Relaxed structures from a DFT study of the gas-phase ligand exchange RuCp2 + AlH3 → RuHCp + AlH2Cp

They can include metastable forms and fragments. Learned potentials proposed many of the starting structures.

A free molecule (5 C, 6 H and 1 Ru atoms, singlet), relaxed in ωB97X-D3(BJ):
12
pbc="F F F"
Ru 0.341 1.3 0.205
C 0.069 -0.183 -1.288
H 0.1 0.011 -2.361
C -1.099 -0.04 -0.451
H -2.096 0.243 -0.784
C -0.7 -0.356 0.893
H -1.336 -0.361 1.777
C 0.705 -0.688 0.855
H 1.312 -0.949 1.722
C 1.163 -0.64 -0.495
H 2.172 -0.854 -0.845
H -0.63 2.518 0.773

An intermediate (1 Al, 10 C, 13 H and 1 Ru atoms, singlet), relaxed in ωB97X-D3(BJ):
25
pbc="F F F"
Ru 0.578 -0.25 -0.281
C 0.004 -2.39 -0.34
H -0.859 -2.827 0.159
C 1.307 -2.264 0.208
H 1.604 -2.558 1.214
C 2.158 -1.648 -0.767
H 3.223 -1.451 -0.658
C 1.362 -1.423 -1.946
H 1.712 -0.976 -2.876
C 0.038 -1.857 -1.682
H -0.799 -1.818 -2.379
C -1.649 0.2 0.263
H -2.121 -0.669 -0.195
C -1.905 0.626 1.638
H -2.279 -0.028 2.428
C -1.551 1.934 1.774
H -1.593 2.513 2.7
C -0.975 2.436 0.515
H -1.158 3.466 0.186
C -1.167 1.312 -0.454
H -1.243 1.457 -1.531
Al 0.963 1.925 0.617
H 2.116 2.919 1.054
H 0.898 0.28 1.29
H 1.339 1.092 -0.936
